Relaxed structures from a DFT study of these cases:
- a regular Si-Si bond with added F near the interface of SiO2 on Si(001)
- a regular Si-Si bond near the interface of SiO2 on Si(001)

They can include metastable forms and reference structures, such as a clean host or a free molecule. Learned potentials proposed many of the starting structures, and made any amorphous part.

A periodic cell (FH6O86Si166, net moment 1 μB), relaxed in HSE06:
259
Lattice="12.1738 0 0 0 12.1738 0 -0.3008 0.1299 29.8115" pbc="T T T"
O 0.989 8.328 0.024
O 6.008 6.06 0.131
O 3.835 1.354 0.242
Si 9.393 11.302 0.155
Si 2.482 8.942 0.42
O 10.462 10.145 0.493
Si 2.293 0.894 0.577
Si 9.657 3.509 0.645
Si 4.513 5.546 0.635
Si 11.734 7.687 0.619
Si 5.308 1.913 0.698
Si 7.507 6.581 0.685
Si 7.163 10.575 0.669
Si 12.076 3.828 0.85
O 9.965 0.327 1.086
Si 2.349 10.964 1.706
Si 3.543 7.331 1.827
Si 6.137 0.084 1.939
Si 7.24 8.572 1.938
Si 10.934 9.445 1.922
Si 12.118 5.87 1.981
Si 1.227 2.383 2.055
Si 4.852 3.731 2.071
Si 8.441 4.919 2.088
Si 9.702 1.421 2.25
Si 5.351 8.008 3.24
Si 0.533 10.42 3.178
Si 4.2 11.563 3.163
Si 1.779 6.651 3.26
Si 9.066 9.105 3.332
Si 7.816 0.719 3.44
Si 2.998 3.141 3.379
Si 6.655 4.277 3.435
Si 10.274 5.568 3.396
Si 11.623 1.825 3.483
Si 3.589 1.211 4.598
Si 6.013 6.185 4.646
Si 1.149 8.556 4.552
Si 4.778 9.802 4.632
Si 10.904 3.71 4.717
Si 2.386 4.936 4.734
Si 8.468 10.976 4.665
Si 12.123 12.113 4.73
Si 7.221 2.488 4.816
Si 9.679 7.359 4.763
Si 1.79 0.617 6.018
Si 4.224 5.542 6.046
Si 11.546 7.979 6.025
Si 2.954 9.162 5.976
Si 6.618 10.377 6.008
Si 5.36 1.828 6.053
Si 9.089 3.082 6.088
Si 0.55 4.319 6.064
Si 7.826 6.743 6.056
Si 10.272 11.559 6.059
Si 9.686 1.235 7.403
Si 1.161 2.46 7.372
Si 4.792 3.684 7.385
Si 8.447 4.913 7.414
Si -0.053 6.147 7.399
Si 3.587 7.363 7.383
Si 7.226 8.566 7.404
Si 10.895 9.758 7.423
Si 2.37 10.97 7.378
Si 6.01 12.189 7.394
Si 7.843 0.641 8.739
Si 11.51 1.863 8.743
Si 2.973 3.083 8.74
Si 10.288 5.528 8.748
Si 1.772 6.735 8.749
Si 4.184 11.576 8.745
Si 6.617 4.279 8.755
Si 5.409 7.947 8.764
Si 9.058 9.147 8.772
Si 0.546 10.4 8.757
Si -0.062 0.059 10.113
Si 3.575 1.249 10.087
Si 7.245 2.464 10.108
Si 10.91 3.697 10.102
Si 2.384 4.903 10.106
Si 6.001 6.098 10.126
Si 9.648 7.306 10.132
Si 1.136 8.554 10.089
Si 4.796 9.77 10.111
Si 8.452 10.999 10.099
Si 5.403 1.85 11.438
Si 11.49 7.929 11.448
Si 2.96 9.14 11.434
Si 10.272 11.631 11.45
Si 1.758 0.666 11.474
Si 9.073 3.107 11.458
Si 0.58 4.279 11.464
Si 4.181 5.498 11.509
Si 7.826 6.678 11.501
Si 6.621 10.402 11.451
Si 9.688 1.302 12.812
Si 4.813 3.641 12.838
Si -0.026 6.104 12.796
Si 3.539 7.348 12.839
Si 7.195 8.551 12.77
Si 10.842 9.769 12.754
Si 2.341 10.964 12.755
Si 6.006 12.227 12.815
Si 1.197 2.487 12.882
Si 8.452 4.862 12.91
Si 7.835 0.751 14.149
Si 5.381 7.979 14.145
Si 8.996 9.202 14.097
Si 0.509 10.323 14.073
Si 4.149 11.558 14.112
Si 11.505 1.906 14.198
Si 10.364 5.51 14.17
Si 1.744 6.697 14.233
Si 3.058 3.016 14.278
Si 6.582 4.221 14.268
Si 9.723 7.404 15.406
Si 8.378 11.067 15.417
Si -0.094 12.151 15.396
Si 5.98 6.164 15.47
Si 1.059 8.544 15.539
Si 4.781 9.785 15.52
Si 3.596 1.099 15.61
Si 10.932 3.714 15.623
Si 2.507 4.898 15.59
Si 7.147 2.386 15.737
Si 7.948 6.593 16.624
Si 6.447 10.922 16.75
Si 10.29 11.432 16.701
Si 1.78 0.098 16.783
Si 2.843 9.354 16.792
Si 8.89 3.554 16.861
Si 0.692 4.319 16.922
Si 11.254 8.455 16.858
Si 5.535 1.03 16.989
Si 4.312 5.575 16.997
O 8.297 5.065 17.091
O 10.748 9.952 17.224
O 2.336 10.821 17.291
O 0.409 5.761 17.619
H 4.798 4.347 17.693
H 10.049 0.138 17.874
O 7.852 7.625 17.882
O 3.089 8.425 18.13
O 6.887 10.15 18.142
O 1.262 0.751 18.18
O 1.071 3.33 18.162
O 9.219 3.102 18.399
O 11.333 7.83 18.361
Si 4.154 7.302 18.635
Si 11.693 6.339 18.833
Si 7.037 8.673 18.79
O 5.55 8.066 18.945
Si 1.588 2.074 19.029
O 10.358 5.458 18.968
Si 4.603 1.299 19.206
O 3.198 2.151 19.233
Si 9.656 4.139 19.573
O 4.314 11.985 19.823
O 3.715 6.73 20.112
O 5.63 2.081 20.182
O 0.367 6.346 20.184
O 7.846 8.818 20.176
O 0.776 1.971 20.424
O 8.385 4.625 20.413
O 10.747 3.397 20.463
H 2.118 10.985 20.608
O 6.055 5.712 20.778
O 10.587 0.865 21.133
O 7.995 1.439 21.104
H 2.377 7.967 21.067
O 8.732 11.125 21.129
Si 3.448 11.364 21.075
Si 11.529 2.191 21.163
Si 4.691 6.349 21.37
Si 6.543 2.002 21.513
Si 7.252 4.908 21.502
Si 8.111 9.685 21.515
Si 9.117 0.418 21.658
Si 0.504 6.975 21.66
O 1.679 8.076 21.717
O 4.179 10.076 21.721
O 6.71 3.501 22.088
O 11.296 7.678 22.078
O 3.339 0.329 22.222
O 5.047 7.679 22.203
O 3.973 5.226 22.276
O 6.698 9.813 22.27
O 9.147 9.004 22.525
O 5.846 1.072 22.649
O 0.767 5.72 22.64
Si 5.232 9.235 22.598
O 11.774 2.661 22.689
O 7.757 5.814 22.742
O 3.869 2.673 23.138
Si 4.319 1.131 23.214
O 9.949 4.558 23.178
Si 10.342 8.221 23.245
O 9.054 0.497 23.274
Si 3.841 4.221 23.536
Si 10.993 3.511 23.823
Si 8.922 5.615 23.846
O 9.696 7.005 24.102
O 2.425 4.489 24.242
Si 1.06 5.316 24.164
O 5.037 9.398 24.204
O 11.207 9.139 24.263
O 11.331 0.246 24.471
Si 9.875 0.925 24.588
O 5.005 4.505 24.626
O 4.231 0.474 24.698
O 10.103 2.514 24.721
O -0.112 4.334 24.707
O 1.15 6.653 25.046
O 1.701 11.983 24.997
O 8.333 5.034 25.226
O 4.84 7.038 25.151
Si 5.455 8.491 25.485
Si 0.225 12.144 25.635
O 7.069 8.498 25.713
Si 4.917 5.58 25.83
Si 3.089 12.274 25.785
O 9.118 0.443 25.905
Si 11.154 9.362 25.873
O 9.579 9.404 26.206
O -0.26 10.738 26.311
Si 1.12 7.362 26.493
O 2.257 8.511 26.527
O 0.32 1.287 26.615
O 11.87 8.123 26.645
Si 7.766 5.142 26.731
O 3.632 5.225 26.718
O 6.228 5.613 26.743
Si 8.056 9.312 26.717
O 3.323 10.994 26.735
O 2.91 1.374 26.775
O 7.46 10.816 26.819
O 4.807 8.96 26.894
Si 8.281 12.156 27.183
Si 3.32 9.473 27.268
O 7.678 3.692 27.429
Si 1.559 1.913 27.497
O 8.67 6.24 27.488
O 1.752 3.534 27.635
O 1.384 6.195 27.605
O 7.265 1.133 27.655
Si 2.477 4.994 27.81
O 8.12 8.654 28.193
O 9.284 11.833 28.41
Si 7.301 2.527 28.466
Si 8.735 7.246 28.772
O 1.276 1.223 28.938
O 3.023 9.393 28.859
O 5.857 2.608 29.213
H 6.089 10.531 29.225
H 0.03 4.179 29.262
F 9.577 4.744 29.266
O 3.204 5.16 29.252
O 10.267 7.51 29.301
O 8.457 2.539 29.601

A periodic cell (FH6O86Si166, net moment 1 μB), relaxed in HSE06:
259
Lattice="12.1738 0 0 0 12.1738 0 -0.3008 0.1299 29.8115" pbc="T T T"
O 1.05 8.297 0.028
Si 9.411 11.242 0.138
O 3.802 1.351 0.241
O 5.885 6.059 0.15
Si 2.53 8.951 0.408
Si 2.247 0.909 0.549
O 10.421 10.027 0.453
Si 11.834 7.617 0.647
Si 7.146 10.576 0.638
Si 5.281 1.882 0.712
Si 4.408 5.531 0.68
Si 7.359 6.611 0.688
Si 11.902 3.883 0.758
Si 9.546 3.247 0.874
O 9.949 0.231 1.108
Si 2.33 10.969 1.687
Si 6.117 0.061 1.946
Si 3.517 7.339 1.868
Si 7.197 8.596 1.933
Si 10.921 9.372 1.889
Si 1.109 2.413 1.97
Si 8.41 4.957 1.992
Si 12.125 5.829 2.032
Si 4.807 3.706 2.075
Si 9.667 1.383 2.239
Si 0.51 10.386 3.151
Si 4.173 11.544 3.158
Si 2.913 3.119 3.332
Si 1.771 6.63 3.302
Si 5.333 8.003 3.259
Si 9.05 9.064 3.316
Si 7.806 0.679 3.447
Si 6.644 4.277 3.391
Si 10.229 5.544 3.378
Si 11.576 1.782 3.473
Si 3.542 1.202 4.573
Si 5.999 6.164 4.64
Si 1.116 8.541 4.559
Si 4.744 9.793 4.644
Si 10.869 3.68 4.699
Si 2.374 4.899 4.743
Si 8.446 10.939 4.659
Si 12.117 12.085 4.715
Si 7.199 2.478 4.786
Si 9.645 7.327 4.762
Si 1.769 0.59 6.016
Si 5.329 1.826 6.022
Si 4.212 5.517 6.046
Si 11.512 7.96 6.025
Si 2.922 9.146 5.984
Si 6.596 10.357 6.009
Si 10.255 11.541 6.045
Si 9.057 3.066 6.08
Si 0.515 4.301 6.051
Si 7.797 6.724 6.063
Si 9.662 1.218 7.391
Si 1.132 2.442 7.362
Si 4.775 3.664 7.387
Si 8.424 4.894 7.417
Si 12.095 6.128 7.396
Si 3.563 7.342 7.381
Si 7.198 8.549 7.409
Si 10.868 9.745 7.421
Si 2.347 10.956 7.388
Si 5.984 12.185 7.375
Si 7.817 0.631 8.731
Si 11.484 1.849 8.738
Si 2.946 3.068 8.733
Si 1.747 6.718 8.749
Si 4.166 11.567 8.744
Si 6.595 4.264 8.761
Si 10.264 5.514 8.75
Si 5.381 7.932 8.768
Si 9.032 9.136 8.774
Si 0.518 10.385 8.759
Si -0.087 0.048 10.114
Si 3.552 1.239 10.087
Si 7.227 2.45 10.112
Si 10.888 3.684 10.103
Si 2.362 4.888 10.107
Si 5.978 6.085 10.13
Si 9.627 7.297 10.135
Si 1.113 8.54 10.091
Si 4.776 9.761 10.114
Si 8.425 10.991 10.098
Si 5.381 1.841 11.441
Si 2.936 9.134 11.437
Si 1.734 0.658 11.476
Si 9.053 3.097 11.464
Si 0.557 4.269 11.469
Si 4.158 5.488 11.514
Si 7.804 6.671 11.506
Si 11.468 7.919 11.457
Si 6.599 10.394 11.458
Si 10.247 11.623 11.452
Si 9.668 1.292 12.819
Si 4.794 3.632 12.845
Si -0.046 6.093 12.806
Si 3.518 7.342 12.843
Si 7.177 8.545 12.779
Si 10.824 9.764 12.762
Si 2.319 10.958 12.76
Si 5.985 12.223 12.824
Si 1.173 2.479 12.891
Si 8.433 4.857 12.916
Si 8.979 9.197 14.107
Si 0.491 10.323 14.085
Si 4.125 11.556 14.121
Si 7.815 0.75 14.159
Si 11.482 1.896 14.211
Si 10.343 5.501 14.183
Si 1.726 6.692 14.243
Si 5.358 7.979 14.15
Si 3.038 3.01 14.285
Si 6.564 4.221 14.276
Si 9.714 7.402 15.419
Si 8.358 11.065 15.425
Si -0.109 12.148 15.419
Si 5.961 6.167 15.475
Si 4.76 9.786 15.531
Si 3.574 1.097 15.623
Si 10.904 3.702 15.64
Si 2.493 4.893 15.6
Si 1.047 8.544 15.552
Si 7.132 2.391 15.751
Si 7.93 6.604 16.628
Si 10.269 11.428 16.713
Si 1.764 0.1 16.813
Si 2.828 9.353 16.813
Si 6.424 10.931 16.757
Si 8.863 3.565 16.898
Si 0.67 4.31 16.921
Si 11.247 8.456 16.875
Si 5.516 1.042 16.996
Si 4.299 5.575 17.01
O 8.271 5.078 17.103
O 10.724 9.947 17.239
O 2.315 10.818 17.316
O 0.371 5.76 17.592
H 4.791 4.348 17.703
H 10.023 0.134 17.886
O 7.836 7.644 17.88
O 1.263 0.759 18.215
O 1.042 3.336 18.176
O 3.084 8.422 18.15
O 6.858 10.164 18.153
O 11.353 7.84 18.383
O 9.167 3.143 18.451
Si 4.152 7.301 18.655
Si 11.693 6.338 18.832
Si 7.027 8.688 18.797
O 10.338 5.489 18.982
O 5.546 8.069 18.968
Si 1.576 2.093 19.053
Si 4.595 1.342 19.214
O 3.188 2.19 19.247
Si 9.642 4.179 19.613
O 4.308 12.031 19.837
O 3.726 6.722 20.137
O 5.626 2.128 20.187
O 0.404 6.296 20.162
O 7.854 8.848 20.172
O 0.774 2.002 20.458
O 10.754 3.432 20.473
O 8.42 4.686 20.512
H 2.13 11.018 20.658
O 6.084 5.757 20.838
O 10.585 0.897 21.15
O 8.006 1.503 21.093
H 2.376 7.95 21.076
O 8.7 11.184 21.113
Si 3.465 11.411 21.101
Si 11.522 2.227 21.189
Si 4.702 6.374 21.405
Si 6.547 2.042 21.511
Si 8.138 9.721 21.503
Si 7.263 4.945 21.583
Si 0.518 6.918 21.643
Si 9.106 0.465 21.658
O 1.67 8.041 21.72
O 4.226 10.131 21.727
O 11.283 7.587 22.029
O 6.703 3.528 22.121
O 5.03 7.718 22.222
O 3.36 0.373 22.251
O 4.001 5.255 22.33
O 6.744 9.799 22.3
O 9.241 9.082 22.47
O 5.872 1.087 22.639
O 0.79 5.672 22.635
Si 5.256 9.269 22.606
O 11.727 2.703 22.719
O 7.72 5.818 22.868
Si 4.36 1.16 23.238
O 3.926 2.706 23.195
Si 10.397 8.245 23.191
O 9.026 0.54 23.276
O 9.934 4.621 23.287
Si 3.879 4.254 23.595
Si 10.973 3.541 23.88
Si 8.919 5.691 23.949
O 9.682 7.103 24.095
O 11.368 9.146 24.138
Si 1.078 5.313 24.173
O 5.048 9.44 24.209
O 2.453 4.503 24.29
O 11.331 0.344 24.415
Si 9.847 0.954 24.595
O 4.299 0.494 24.72
O -0.089 4.337 24.74
O 5.032 4.554 24.694
O 10.061 2.545 24.77
O 1.752 12.108 24.925
O 1.161 6.683 25.009
O 4.89 7.085 25.21
O 8.394 5.192 25.395
Si 5.524 8.543 25.474
Si 0.269 12.271 25.545
O 7.152 8.514 25.571
Si 11.304 9.468 25.732
Si 3.122 0.138 25.775
O 9.094 0.404 25.898
Si 4.947 5.632 25.897
O 9.709 9.501 25.985
O -0.188 10.862 26.204
Si 1.225 7.417 26.442
O 0.348 1.393 26.543
O 2.475 8.44 26.478
O -0.076 8.359 26.596
Si 8.237 9.203 26.56
O 3.303 11.003 26.701
O 2.94 1.4 26.783
Si 7.696 4.96 26.833
O 3.656 5.282 26.779
O 6.25 5.659 26.834
F 10.381 6.631 26.805
O 4.947 9.074 26.897
O 7.607 10.64 26.945
O 7.398 3.411 27.137
Si 8.358 12.046 27.218
Si 3.419 9.491 27.254
Si 1.577 1.956 27.471
O 1.751 3.573 27.619
O 1.377 6.241 27.568
O 7.278 0.929 27.77
Si 2.455 5.036 27.815
O 8.505 8.205 27.81
O 8.572 5.59 28.063
Si 9.485 6.941 28.065
Si 7.265 2.415 28.398
O 9.416 11.794 28.411
O 3.074 9.39 28.838
O 1.263 1.237 28.891
O 5.881 2.521 29.241
H -0.153 4.274 29.17
H 6.065 10.485 29.205
O 8.538 2.734 29.338
O 3.095 5.175 29.295
O 10.468 7.239 29.296

A periodic cell (FH6O86Si166, charge -1), relaxed in HSE06:
259
Lattice="12.1738 0 0 0 12.1738 0 -0.3008 0.1299 29.8115" pbc="T T T"
O 0.992 8.326 0.03
O 6.01 6.077 0.136
Si 9.379 11.299 0.167
O 3.804 1.363 0.27
Si 2.479 8.95 0.433
O 10.418 10.09 0.448
Si 2.258 0.921 0.608
Si 4.521 5.557 0.646
Si 11.741 7.673 0.637
Si 5.287 1.92 0.685
Si 9.6 3.361 0.695
Si 7.513 6.592 0.704
Si 7.147 10.593 0.68
Si 12.03 3.858 0.84
O 9.99 0.245 1.141
Si 2.339 10.978 1.716
Si 3.546 7.341 1.838
Si 7.237 8.588 1.938
Si 10.916 9.448 1.897
Si 6.146 0.114 1.951
Si 12.136 5.866 2.002
Si 1.198 2.43 2.063
Si 4.865 3.739 2.075
Si 8.461 4.918 2.052
Si 9.701 1.507 2.16
Si 5.357 8.017 3.245
Si 0.517 10.426 3.171
Si 4.204 11.578 3.161
Si 1.783 6.665 3.272
Si 9.065 9.112 3.333
Si 7.87 0.739 3.419
Si 2.999 3.143 3.368
Si 6.681 4.293 3.422
Si 10.273 5.57 3.389
Si 11.588 1.812 3.474
Si 3.591 1.222 4.599
Si 6.017 6.186 4.645
Si 1.147 8.569 4.553
Si 4.78 9.814 4.632
Si 10.905 3.708 4.707
Si 2.395 4.938 4.732
Si 8.464 10.992 4.653
Si -0.043 12.127 4.724
Si 7.229 2.491 4.799
Si 9.681 7.359 4.757
Si 1.794 0.619 6.016
Si 5.371 1.837 6.044
Si 4.228 5.547 6.046
Si 11.544 7.986 6.023
Si 2.953 9.175 5.975
Si 6.627 10.384 6.004
Si 10.276 11.565 6.048
Si 9.09 3.092 6.08
Si 0.548 4.324 6.053
Si 7.828 6.752 6.054
Si 9.689 1.242 7.393
Si 1.162 2.467 7.365
Si 4.798 3.688 7.383
Si 8.449 4.919 7.411
Si -0.05 6.152 7.393
Si 3.588 7.371 7.379
Si 7.227 8.573 7.403
Si 10.896 9.768 7.419
Si 2.377 10.981 7.382
Si 6.016 12.197 7.388
Si 7.849 0.647 8.735
Si 11.512 1.868 8.736
Si 2.976 3.088 8.734
Si 10.291 5.533 8.743
Si 1.774 6.741 8.746
Si 4.192 11.583 8.745
Si 6.62 4.286 8.754
Si 5.41 7.953 8.762
Si 9.061 9.153 8.769
Si 0.548 10.406 8.754
Si -0.058 0.066 10.109
Si 3.58 1.256 10.085
Si 7.249 2.469 10.106
Si 10.913 3.702 10.098
Si 2.388 4.908 10.102
Si 6.003 6.104 10.124
Si 9.652 7.312 10.129
Si 1.139 8.561 10.086
Si 4.801 9.776 10.111
Si 8.455 11.005 10.096
Si 5.408 1.855 11.436
Si 11.493 7.934 11.446
Si 2.963 9.146 11.433
Si 10.276 11.635 11.448
Si 1.762 0.671 11.471
Si 9.077 3.111 11.456
Si 0.583 4.284 11.46
Si 4.184 5.502 11.508
Si 7.83 6.683 11.499
Si 6.626 10.406 11.451
Si 6.01 0.058 12.815
Si 9.692 1.306 12.811
Si 4.817 3.645 12.837
Si -0.022 6.108 12.794
Si 3.543 7.353 12.838
Si 7.2 8.555 12.771
Si 10.846 9.774 12.753
Si 2.345 10.969 12.754
Si 1.201 2.491 12.88
Si 8.456 4.867 12.909
Si 7.839 0.754 14.149
Si 5.385 7.983 14.144
Si 9.001 9.206 14.098
Si 0.514 10.327 14.073
Si 4.153 11.562 14.112
Si 11.509 1.908 14.196
Si 10.369 5.514 14.169
Si 1.748 6.7 14.232
Si 3.062 3.02 14.277
Si 6.586 4.226 14.268
Si 9.728 7.407 15.408
Si 8.382 11.07 15.419
Si -0.09 12.154 15.398
Si 5.984 6.168 15.47
Si 1.064 8.548 15.54
Si 4.785 9.789 15.521
Si 3.599 1.103 15.613
Si 10.936 3.716 15.622
Si 2.51 4.901 15.59
Si 7.151 2.391 15.738
Si 7.952 6.596 16.625
Si 10.295 11.433 16.702
Si 1.783 0.101 16.785
Si 2.847 9.357 16.794
Si 6.451 10.925 16.752
Si 8.894 3.558 16.861
Si 0.695 4.319 16.921
Si 11.26 8.457 16.859
Si 5.539 1.033 16.991
Si 4.315 5.579 16.998
O 8.303 5.069 17.097
O 10.752 9.953 17.229
O 2.339 10.823 17.296
O 0.41 5.759 17.621
H 4.801 4.354 17.699
H 10.055 0.138 17.877
O 7.855 7.627 17.884
O 3.095 8.429 18.134
O 6.89 10.153 18.146
O 1.266 0.751 18.185
O 1.075 3.33 18.163
O 9.225 3.107 18.401
O 11.342 7.832 18.365
Si 4.158 7.305 18.637
Si 11.698 6.341 18.835
Si 7.042 8.676 18.793
O 5.555 8.068 18.949
Si 1.59 2.075 19.032
O 10.36 5.465 18.976
Si 4.606 1.3 19.209
O 3.2 2.152 19.239
Si 9.659 4.143 19.576
O 4.318 11.986 19.826
O 3.72 6.732 20.115
O 5.632 2.082 20.188
O 0.376 6.343 20.185
O 7.851 8.819 20.179
O 0.776 1.974 20.427
O 8.386 4.625 20.415
O 10.75 3.401 20.466
H 2.126 10.984 20.615
O 6.058 5.71 20.784
O 10.588 0.868 21.131
O 7.994 1.435 21.106
H 2.383 7.952 21.072
O 8.74 11.124 21.131
Si 3.456 11.367 21.082
Si 11.53 2.194 21.167
Si 4.696 6.351 21.375
Si 6.544 2.001 21.519
Si 7.256 4.908 21.508
Si 8.118 9.685 21.519
Si 9.121 0.418 21.663
Si 0.507 6.97 21.663
O 1.684 8.069 21.72
O 4.188 10.081 21.729
O 6.716 3.5 22.093
O 11.297 7.676 22.069
O 3.341 0.335 22.224
O 5.054 7.684 22.201
O 3.975 5.231 22.281
O 6.705 9.815 22.272
O 9.154 9.002 22.527
O 0.763 5.715 22.643
Si 5.239 9.238 22.607
O 5.847 1.071 22.654
O 11.771 2.66 22.694
O 7.761 5.815 22.745
O 3.878 2.678 23.136
Si 4.32 1.135 23.222
O 9.944 4.551 23.186
Si 10.35 8.218 23.246
O 9.059 0.496 23.276
Si 3.845 4.225 23.543
Si 10.988 3.505 23.833
Si 8.921 5.612 23.858
O 9.705 7 24.099
O 2.422 4.483 24.238
Si 1.058 5.313 24.17
O 5.045 9.398 24.21
O 11.225 9.133 24.256
O 11.329 0.244 24.478
Si 9.87 0.916 24.602
O 5.006 4.511 24.631
O 4.226 0.478 24.703
O 10.1 2.507 24.729
O -0.113 4.33 24.711
O 1.152 6.651 25.047
O 1.7 11.983 25
O 4.823 7.04 25.146
O 8.33 5.037 25.233
Si 5.458 8.483 25.492
Si 0.226 12.144 25.643
O 7.072 8.475 25.707
Si 4.915 5.586 25.839
Si 3.087 12.272 25.795
O 9.106 0.424 25.906
Si 11.16 9.357 25.87
O 9.582 9.391 26.177
O -0.257 10.733 26.309
Si 1.126 7.357 26.499
O 2.263 8.506 26.528
O 0.322 1.286 26.618
O 11.876 8.119 26.641
Si 7.756 5.121 26.745
O 3.628 5.221 26.718
O 6.23 5.645 26.74
Si 8.066 9.287 26.713
O 3.328 10.984 26.728
O 2.906 1.365 26.788
O 7.459 10.783 26.807
O 4.811 8.954 26.9
Si 8.247 12.143 27.18
Si 3.323 9.467 27.278
O 7.603 3.652 27.375
Si 1.557 1.909 27.515
O 8.675 6.193 27.514
O 7.186 1.101 27.585
O 1.763 3.529 27.636
O 1.387 6.189 27.604
Si 2.482 4.99 27.823
O 8.15 8.62 28.177
Si 7.227 2.488 28.425
O 9.243 11.848 28.416
Si 8.748 7.214 28.789
O 1.262 1.221 28.948
O 3.02 9.394 28.863
O 5.767 2.584 29.146
F 9.494 4.558 29.234
H 6.069 10.531 29.239
H 0.096 4.256 29.297
O 3.216 5.173 29.254
O 10.285 7.46 29.31
O 8.346 2.447 29.566
